Relaxed structures: Cmcm Pd3S(111) on Fm-3m Au(111)

2 cells of Pd3S(111) on 9 of Au(111), with [11-2] along [2-31]; the film is strained by −1.0% and −4.4% in the plane and +3.6% along its normal. The learned potential PET-MAD placed the film on the substrate, for up to three pairs of terminations. DFT then relaxed up to 6 Å on each side of the interface, with the rest of the substrate held and the rest of the film rigid, and the same atoms of each slab alone.

The interface (45 Au, 48 Pd and 16 S atoms), relaxed in r2SCAN+rVV10:
109
Lattice="-1.4537 7.5535 0 -8.722 0 0 0 0 38.4" pbc="T T F"
Au -8.721 1.676 6.777
Au -5.813 1.676 6.777
Au -2.906 1.676 6.777
Au -7.267 4.194 6.777
Au -4.359 4.194 6.777
Au -1.452 4.194 6.777
Au -8.721 6.712 6.777
Au -5.813 6.712 6.777
Au -2.906 6.712 6.777
Au -7.268 2.514 9.205
Au -4.361 2.514 9.205
Au -1.453 2.514 9.205
Au -8.722 5.032 9.205
Au -5.814 5.032 9.205
Au -2.907 5.032 9.205
Au -7.268 7.55 9.205
Au -4.361 7.55 9.205
Au -1.453 7.55 9.205
Au -7.268 0.839 11.576
Au -4.361 0.839 11.576
Au -1.454 0.839 11.576
Au -8.722 3.357 11.576
Au -5.815 3.357 11.576
Au -2.907 3.357 11.576
Au -7.268 5.875 11.576
Au -4.361 5.875 11.576
Au -1.454 5.875 11.576
Au -8.691 1.672 13.936
Au -5.796 1.65 13.946
Au -2.906 1.698 13.88
Au -7.244 4.144 13.936
Au -4.35 4.242 13.925
Au -1.465 4.214 13.921
Au -8.708 6.688 13.94
Au -5.849 6.686 13.919
Au -2.903 6.729 13.938
Au -3.02 0.052 16.173
Au -1.444 2.536 16.209
Au -4.327 2.65 16.226
Au -8.664 4.916 16.268
Au -10.135 7.495 16.277
Au -7.145 2.42 16.382
Au -5.873 4.957 16.374
Au -2.902 5.139 16.383
Au -7.28 7.415 16.379
Pd -1.577 0.813 18.31
Pd -4.467 1.126 18.417
Pd -4.615 6.099 18.465
Pd -7.3 0.646 18.598
Pd -8.702 3.09 18.558
Pd -2.796 3.393 18.558
Pd -9.806 5.656 18.59
Pd -5.908 3.635 19.169
S -8.059 4.777 19.95
S -3.858 4.681 20.07
Pd -6.878 6.681 20.113
S -0.276 1.304 20.259
Pd -2.721 6.745 20.43
S -4.695 1.214 20.624
Pd -2.503 1.653 20.877
Pd -6.882 1.502 21.119
Pd -9.196 5.894 21.624
Pd -4.928 5.735 21.774
Pd -7.059 4.177 21.99
Pd -2.578 4.216 21.979
Pd -9.127 2.505 22.43
Pd -4.718 2.6 22.471
Pd -7.105 6.813 23.099
Pd -2.748 6.743 23.187
S -9.315 7.13 23.706
S -4.954 7.13 23.706
Pd -6.956 1.65 23.896
Pd -2.595 1.65 23.896
S -6.05 3.72 24.081
S -1.689 3.72 24.081
Pd -8.28 4.042 24.695
Pd -3.918 4.042 24.695
Pd -4.794 0.754 25.356
Pd -0.433 0.754 25.356
Pd -8.373 6.64 25.745
Pd -4.012 6.64 25.745
Pd -6.133 4.968 26.132
Pd -1.772 4.968 26.132
Pd -6.997 1.698 26.75
Pd -2.636 1.698 26.75
S -4.855 1.955 27.365
S -0.494 1.955 27.365
Pd -8.313 4.029 27.565
Pd -3.952 4.029 27.565
S -7.49 6.131 27.808
S -3.129 6.131 27.808
Pd -9.717 6.271 28.489
Pd -5.356 6.271 28.489
Pd -6.148 3.12 29.039
Pd -1.787 3.12 29.039
Pd -8.284 1.345 29.342
Pd -3.923 1.345 29.342
Pd -7.575 7.193 29.938
Pd -3.214 7.193 29.938
Pd -8.306 4.103 30.46
Pd -3.945 4.103 30.46
S -6.149 4.054 31.201
S -1.788 4.054 31.201
Pd -9.836 6.229 31.362
Pd -5.475 6.229 31.362
S -7.546 0.806 31.512
S -3.185 0.806 31.512
Pd -5.41 1.838 31.597
Pd -1.049 1.838 31.597

The strained slab of Cmcm Pd3S(111) alone (48 Pd and 16 S atoms), relaxed in r2SCAN+rVV10:
64
Lattice="-1.4537 7.5535 0 -8.722 0 0 0 0 26.88" pbc="T T F"
Pd -5.664 1.43 6.789
Pd -1.304 1.429 6.788
Pd -7.851 2.838 7.26
Pd -3.489 2.837 7.264
Pd -9.238 7.464 7.348
Pd -4.877 7.463 7.349
Pd -5.702 4.41 7.808
Pd -1.341 4.413 7.807
S -7.924 4.816 8.421
S -3.564 4.817 8.421
S -4.631 1.379 8.801
S -0.271 1.381 8.8
Pd -7.024 6.833 8.766
Pd -2.661 6.834 8.767
Pd -6.865 1.556 9.589
Pd -2.504 1.554 9.591
Pd -9.231 5.878 10.138
Pd -4.87 5.879 10.137
Pd -6.98 4.232 10.493
Pd -2.619 4.232 10.493
Pd -9.092 2.588 10.894
Pd -4.731 2.588 10.894
Pd -7.106 6.817 11.588
Pd -2.745 6.817 11.588
S -9.32 7.131 12.184
S -4.959 7.131 12.184
Pd -6.961 1.651 12.375
Pd -2.6 1.651 12.375
S -6.055 3.721 12.56
S -1.694 3.721 12.56
Pd -8.285 4.042 13.174
Pd -3.924 4.042 13.174
Pd -4.799 0.755 13.834
Pd -0.438 0.755 13.834
Pd -8.378 6.641 14.224
Pd -4.017 6.641 14.224
Pd -6.138 4.968 14.611
Pd -1.777 4.968 14.611
Pd -7.002 1.699 15.228
Pd -2.641 1.699 15.228
S -4.86 1.956 15.844
S -0.499 1.956 15.844
Pd -8.318 4.03 16.044
Pd -3.957 4.03 16.044
S -7.495 6.132 16.287
S -3.134 6.132 16.287
Pd -9.722 6.272 16.968
Pd -5.361 6.272 16.968
Pd -6.153 3.121 17.518
Pd -1.792 3.121 17.518
Pd -8.289 1.345 17.821
Pd -3.928 1.345 17.821
Pd -7.58 7.194 18.416
Pd -3.219 7.194 18.416
Pd -8.311 4.104 18.939
Pd -3.95 4.104 18.939
S -6.154 4.055 19.68
S -1.793 4.055 19.68
Pd -9.841 6.23 19.84
Pd -5.48 6.23 19.84
S -7.551 0.807 19.991
S -3.19 0.807 19.991
Pd -5.415 1.839 20.075
Pd -1.054 1.839 20.075

The interface (45 Au, 48 Pd and 16 S atoms), relaxed in r2SCAN+rVV10:
109
Lattice="-1.4537 7.5535 0 -8.722 0 0 0 0 38.4" pbc="T T F"
Au -8.721 1.676 6.604
Au -5.813 1.676 6.604
Au -2.906 1.676 6.604
Au -7.267 4.194 6.604
Au -4.359 4.194 6.604
Au -1.452 4.194 6.604
Au -8.721 6.712 6.604
Au -5.813 6.712 6.604
Au -2.906 6.712 6.604
Au -7.268 2.514 9.031
Au -4.361 2.514 9.031
Au -1.453 2.514 9.031
Au -8.722 5.032 9.031
Au -5.814 5.032 9.031
Au -2.907 5.032 9.031
Au -7.268 7.55 9.031
Au -4.361 7.55 9.031
Au -1.453 7.55 9.031
Au -7.268 0.839 11.403
Au -4.361 0.839 11.403
Au -1.454 0.839 11.403
Au -8.722 3.357 11.403
Au -5.815 3.357 11.403
Au -2.907 3.357 11.403
Au -7.268 5.875 11.403
Au -4.361 5.875 11.403
Au -1.454 5.875 11.403
Au -5.779 1.696 13.743
Au -7.255 4.196 13.729
Au -4.336 4.202 13.745
Au -5.784 6.743 13.736
Au -2.887 6.724 13.743
Au -8.73 1.701 13.764
Au -2.873 1.722 13.781
Au -1.431 4.178 13.777
Au -8.709 6.697 13.758
Au -5.827 5.034 16.028
Au -8.705 0.031 16.057
Au -5.763 0.044 16.059
Au -2.858 0.109 16.091
Au -7.21 2.504 16.095
Au -8.715 4.97 16.142
Au -2.864 5.038 16.074
Au -4.352 2.575 16.175
Au -1.42 2.521 16.396
Pd -4.486 6.004 18.243
Pd -8.646 6.846 18.283
Pd -7.731 3.429 18.606
Pd -3.146 3.366 18.634
S -6.743 5.49 18.675
S -2.226 5.528 18.683
S -4.077 1.234 18.853
S -8.359 1.239 18.969
Pd -1.863 1.029 19.441
Pd -6.159 1.452 19.788
Pd -5.358 4.253 20.168
Pd -0.97 4.393 20.253
Pd -7.565 6.037 20.748
Pd -3.23 5.989 20.724
Pd -3.997 0.233 21.013
Pd -8.382 0.22 21.064
Pd -3.152 3.299 21.526
Pd -7.503 3.396 21.639
S -5.281 3.198 22.319
S -0.939 3.195 22.313
Pd -1.812 1.099 22.521
Pd -6.165 1.105 22.573
S -8.548 6.594 22.74
S -4.185 6.577 22.704
Pd -6.317 6.31 23.346
Pd -1.972 6.321 23.353
Pd -8.351 2.032 23.974
Pd -3.99 2.032 23.974
Pd -6.225 3.7 24.364
Pd -1.864 3.7 24.364
Pd -8.465 5.372 24.751
Pd -4.104 5.372 24.751
Pd -6.135 1.104 25.41
Pd -1.774 1.104 25.41
S -8.266 0.783 26.022
S -3.905 0.783 26.022
Pd -6.264 6.264 26.213
Pd -1.903 6.264 26.213
S -7.169 4.194 26.398
S -2.808 4.194 26.398
Pd -9.307 3.88 26.978
Pd -4.946 3.88 26.978
Pd -8.394 7.18 27.682
Pd -4.033 7.18 27.682
Pd -4.842 1.315 28.083
Pd -0.481 1.315 28.083
Pd -7.085 2.982 28.423
Pd -2.724 2.982 28.423
Pd -6.173 6.185 28.99
Pd -1.812 6.185 28.99
S -8.306 5.979 29.776
S -3.945 5.979 29.776
Pd -9.245 3.897 29.855
Pd -4.884 3.897 29.855
S -5.801 1.882 30.151
S -1.44 1.882 30.151
Pd -7.94 1.53 30.742
Pd -3.579 1.53 30.742
Pd -7.104 4.556 31.273
Pd -2.743 4.556 31.273
Pd -7.183 7.459 31.286
Pd -2.822 7.459 31.286
Pd -9.359 6.085 31.774
Pd -4.998 6.085 31.774

The strained slab of Cmcm Pd3S(111) alone (48 Pd and 16 S atoms), relaxed in r2SCAN+rVV10:
64
Lattice="-1.4537 7.5535 0 -8.722 0 0 0 0 26.88" pbc="T T F"
Pd -9.063 6.452 6.729
Pd -4.702 6.453 6.731
S -6.84 5.541 6.886
S -2.479 5.541 6.886
Pd -7.6 3.385 7.128
Pd -3.241 3.386 7.127
S -8.335 1.199 7.155
S -3.974 1.2 7.156
Pd -6.149 1.2 7.966
Pd -1.788 1.203 7.967
Pd -5.371 4.404 8.486
Pd -1.01 4.402 8.485
Pd -7.563 6.058 9.028
Pd -3.201 6.058 9.028
Pd -8.347 0.256 9.341
Pd -3.986 0.256 9.341
Pd -7.494 3.45 9.959
Pd -3.133 3.45 9.959
S -5.279 3.258 10.6
S -0.918 3.258 10.6
Pd -6.135 1.16 10.838
Pd -1.774 1.16 10.838
S -8.5 6.639 11.03
S -4.139 6.639 11.03
Pd -6.286 6.349 11.638
Pd -1.925 6.349 11.638
Pd -8.317 2.082 12.276
Pd -3.956 2.082 12.276
Pd -6.191 3.749 12.665
Pd -1.83 3.749 12.665
Pd -8.431 5.422 13.052
Pd -4.07 5.422 13.052
Pd -6.101 1.154 13.711
Pd -1.74 1.154 13.711
S -8.232 0.833 14.324
S -3.871 0.833 14.324
Pd -6.23 6.313 14.514
Pd -1.869 6.313 14.514
S -7.135 4.243 14.699
S -2.774 4.243 14.699
Pd -9.273 3.93 15.279
Pd -4.912 3.93 15.279
Pd -8.361 7.23 15.983
Pd -4 7.23 15.983
Pd -4.809 1.364 16.385
Pd -0.448 1.364 16.385
Pd -7.051 3.032 16.725
Pd -2.69 3.032 16.725
Pd -6.139 6.235 17.291
Pd -1.778 6.235 17.291
S -8.272 6.029 18.077
S -3.911 6.029 18.077
Pd -9.212 3.947 18.157
Pd -4.85 3.947 18.157
S -5.767 1.931 18.453
S -1.406 1.931 18.453
Pd -7.906 1.579 19.043
Pd -3.545 1.579 19.043
Pd -7.07 4.606 19.575
Pd -2.709 4.606 19.575
Pd -7.149 7.508 19.588
Pd -2.788 7.508 19.588
Pd -9.325 6.134 20.075
Pd -4.964 6.134 20.075
